Relaxed structures: P4/mmm TiAlN2(001) [rock salt (100)] on Fm-3m Rh(100)

4 cells of TiAlN2(001) on 5 of Rh(100), with [010] along [01-3]; the film is strained by +2.6% and +2.6% in the plane and −1.5% along its normal. The learned potential PET-MAD placed the film on the substrate, for up to three pairs of terminations. DFT then relaxed up to 6 Å on each side of the interface, with the rest of the substrate held and the rest of the film rigid, and the same atoms of each slab alone.

The interface (12 Al, 24 N, 35 Rh and 12 Ti atoms), relaxed in r2SCAN+rVV10:
83
Lattice="2.6831 5.3662 0 -5.3662 2.6831 0 0 0 38.4" pbc="T T F"
Rh -5.361 2.68 7.254
Rh -2.678 2.68 7.254
Rh 0.005 2.68 7.254
Rh -2.678 5.363 7.254
Rh 0.005 5.363 7.254
Rh -1.34 1.339 9.062
Rh -4.023 4.022 9.062
Rh -1.34 4.022 9.062
Rh 1.343 4.022 9.062
Rh -1.34 6.706 9.062
Rh -5.366 2.683 10.955
Rh -2.683 2.683 10.955
Rh 0.001 2.683 10.955
Rh -2.683 5.366 10.955
Rh 0.001 5.366 10.955
Rh -1.342 1.342 12.85
Rh -4.025 4.025 12.85
Rh -1.342 4.025 12.85
Rh 1.342 4.025 12.85
Rh -1.342 6.708 12.85
Rh -5.365 2.683 14.75
Rh -2.684 2.682 14.749
Rh 0 2.684 14.749
Rh -2.682 5.366 14.718
Rh 0.001 5.364 14.75
Rh -1.34 1.342 16.613
Rh -1.373 4.048 16.63
Rh 1.375 3.998 16.63
Rh -3.998 4.056 16.629
Rh -1.365 6.674 16.63
Rh 0.001 0.014 18.442
Rh -2.68 2.667 18.447
Rh -0.013 2.68 18.445
Rh 0.017 5.366 18.444
Rh -2.68 5.367 18.84
Ti 0.68 1.913 20.667
Ti -1.908 3.336 20.668
Ti 1.94 4.692 20.669
Ti -0.647 6.114 20.67
N -2.667 5.354 20.932
N -4.009 2.671 21.04
N 0.017 4.013 21.04
N -1.326 1.33 21.096
Al -4.008 2.672 22.933
Al 0.017 4.013 22.933
Al -2.667 5.354 22.881
Al -1.325 1.33 22.962
N 0.71 2.008 22.997
N -2.003 3.366 22.997
N 2.037 4.66 22.998
N -0.679 6.018 22.998
N -1.325 1.33 25.034
Ti 0.701 2.004 24.999
N -4.008 2.671 25.048
Ti -1.999 3.356 24.999
N 0.017 4.013 25.048
Ti 2.032 4.67 24.999
Ti -0.668 6.022 24.998
N -2.667 5.354 25.062
Al -1.325 1.33 27.079
N 0.687 2.001 27.079
Al -4.008 2.671 27.079
N -1.996 3.342 27.079
Al 0.017 4.013 27.079
N 2.029 4.684 27.079
Al -2.667 5.354 27.079
N -0.654 6.025 27.079
N -1.326 1.33 29.118
Ti 0.688 2.001 29.132
N -4.009 2.672 29.118
Ti -1.996 3.343 29.132
N 0.016 4.013 29.118
Ti 2.029 4.684 29.132
N -2.668 5.355 29.118
Ti -0.654 6.026 29.132
Al -1.322 1.332 31.158
N 0.681 2.003 31.245
Al -4.005 2.674 31.158
N -2.002 3.345 31.245
Al 0.02 4.016 31.158
N 2.023 4.686 31.245
Al -2.663 5.357 31.158
N -0.661 6.028 31.245

The strained slab of P4/mmm TiAlN2(001) [rock salt (100)] alone (12 Al, 24 N and 12 Ti atoms), relaxed in r2SCAN+rVV10:
48
Lattice="2.6831 5.3662 0 -5.3662 2.6831 0 0 0 24" pbc="T T F"
N -1.32 1.326 6.836
N -4.003 2.667 6.836
N 0.022 4.009 6.837
N -2.661 5.351 6.836
Ti 0.693 1.996 6.87
Ti -1.991 3.338 6.871
Ti 2.034 4.679 6.87
Ti -0.649 6.021 6.87
Al -1.319 1.325 8.864
N 0.692 1.997 8.852
Al -4.002 2.667 8.864
N -1.991 3.338 8.852
Al 0.022 4.009 8.864
N 2.033 4.679 8.852
Al -2.661 5.35 8.864
N -0.649 6.021 8.852
N -1.32 1.325 10.912
Ti 0.693 1.996 10.916
N -4.003 2.667 10.912
Ti -1.99 3.338 10.916
N 0.022 4.009 10.912
Ti 2.034 4.679 10.916
N -2.661 5.35 10.912
Ti -0.649 6.021 10.916
Al -1.319 1.325 12.971
N 0.693 1.996 12.971
Al -4.002 2.667 12.971
N -1.99 3.337 12.971
Al 0.022 4.008 12.971
N 2.035 4.679 12.971
Al -2.661 5.35 12.971
N -0.649 6.021 12.971
N -1.32 1.326 15.01
Ti 0.693 1.997 15.024
N -4.003 2.667 15.01
Ti -1.99 3.338 15.024
N 0.021 4.009 15.01
Ti 2.035 4.68 15.024
N -2.662 5.35 15.01
Ti -0.648 6.021 15.024
Al -1.316 1.328 17.051
N 0.687 1.998 17.137
Al -3.999 2.669 17.051
N -1.996 3.34 17.137
Al 0.025 4.011 17.051
N 2.028 4.681 17.137
Al -2.658 5.352 17.051
N -0.655 6.023 17.137

The interface (12 Al, 24 N, 35 Rh and 12 Ti atoms), relaxed in r2SCAN+rVV10:
83
Lattice="2.6831 5.3662 0 -5.3662 2.6831 0 0 0 38.4" pbc="T T F"
Rh -5.361 2.68 7.401
Rh -2.678 2.68 7.401
Rh 0.005 2.68 7.401
Rh -2.678 5.363 7.401
Rh 0.005 5.363 7.401
Rh -1.34 1.339 9.209
Rh -4.023 4.022 9.209
Rh -1.34 4.022 9.209
Rh 1.343 4.022 9.209
Rh -1.34 6.706 9.209
Rh -5.366 2.683 11.102
Rh -2.683 2.683 11.102
Rh 0.001 2.683 11.102
Rh -2.683 5.366 11.102
Rh 0.001 5.366 11.102
Rh -1.342 1.342 12.997
Rh -4.025 4.025 12.997
Rh -1.342 4.025 12.997
Rh 1.342 4.025 12.997
Rh -1.342 6.708 12.997
Rh -0.002 0.008 14.889
Rh -2.691 2.682 14.889
Rh 0.007 2.684 14.889
Rh -2.682 5.359 14.889
Rh 0 5.366 14.905
Rh -1.318 1.394 16.761
Rh -4.025 4.025 16.786
Rh -1.366 3.973 16.759
Rh 1.394 4 16.76
Rh -1.394 6.732 16.76
Rh -0.001 5.366 18.378
Rh -0.105 0.072 18.776
Rh -2.756 2.579 18.776
Rh 0.071 2.787 18.775
Rh -2.58 5.294 18.776
Al -4.029 4.028 20.6
Al -1.344 2.704 20.82
Al 0.003 5.379 20.773
Al -2.688 6.709 20.82
N -0.634 0.596 20.858
N -3.275 2.054 20.859
N 0.594 3.325 20.859
N -2.047 4.776 20.86
Ti -0.645 0.679 22.807
Ti -3.356 2.045 22.808
Ti 0.672 3.334 22.809
Ti -2.039 4.7 22.811
N -1.342 2.69 22.902
N -4.025 4.031 22.937
N 0 5.373 22.887
N -2.683 6.713 22.902
N -0.674 0.671 24.921
N -3.348 2.016 24.921
Al -1.342 2.69 24.915
N 0.665 3.363 24.921
Al -4.026 4.03 24.925
N -2.01 4.708 24.921
Al 0.001 5.373 24.898
Al -2.684 6.715 24.915
Ti -0.671 0.677 26.983
Ti -3.354 2.018 26.983
N -1.342 2.689 26.983
Ti 0.671 3.36 26.983
N -4.025 4.031 26.983
Ti -2.013 4.702 26.983
N 0 5.372 26.983
N -2.683 6.714 26.983
N -0.673 0.677 29.031
N -3.356 2.019 29.031
Al -1.339 2.69 29.03
N 0.668 3.36 29.031
Al -4.022 4.031 29.03
N -2.015 4.702 29.031
Al 0.002 5.373 29.03
Al -2.681 6.714 29.03
Ti -0.675 0.676 31.007
Ti -3.358 2.018 31.007
N -1.345 2.69 31.04
Ti 0.667 3.359 31.007
N -4.029 4.031 31.04
Ti -2.016 4.701 31.007
N -0.004 5.373 31.04
N -2.687 6.714 31.04

The strained slab of P4/mmm TiAlN2(001) [rock salt (100)] alone (12 Al, 24 N and 12 Ti atoms), relaxed in r2SCAN+rVV10:
48
Lattice="2.6831 5.3662 0 -5.3662 2.6831 0 0 0 24" pbc="T T F"
N -0.673 0.675 6.829
N -3.356 2.017 6.829
N 0.669 3.358 6.829
N -2.014 4.7 6.829
Al -1.341 2.687 6.943
Al -4.024 4.029 6.943
Al 0 5.371 6.943
Al -2.683 6.712 6.943
Ti -0.671 0.675 8.954
Ti -3.354 2.017 8.954
N -1.342 2.687 8.957
Ti 0.67 3.358 8.954
N -4.025 4.029 8.957
Ti -2.013 4.7 8.954
N 0 5.37 8.957
N -2.684 6.712 8.957
N -0.671 0.675 11.017
N -3.354 2.016 11.017
Al -1.342 2.687 11.021
N 0.671 3.358 11.017
Al -4.025 4.029 11.021
N -2.013 4.699 11.017
Al 0 5.37 11.021
Al -2.683 6.712 11.021
Ti -0.671 0.674 13.079
Ti -3.354 2.016 13.079
N -1.342 2.687 13.079
Ti 0.67 3.358 13.079
N -4.025 4.028 13.079
Ti -2.013 4.699 13.079
N 0 5.37 13.079
N -2.684 6.712 13.079
N -0.673 0.674 15.126
N -3.356 2.016 15.126
Al -1.339 2.687 15.126
N 0.668 3.358 15.126
Al -4.022 4.029 15.126
N -2.015 4.699 15.126
Al 0.002 5.37 15.126
Al -2.681 6.712 15.126
Ti -0.675 0.674 17.102
Ti -3.358 2.016 17.102
N -1.346 2.687 17.135
Ti 0.667 3.357 17.102
N -4.029 4.029 17.135
Ti -2.016 4.699 17.102
N -0.004 5.37 17.135
N -2.687 6.712 17.135
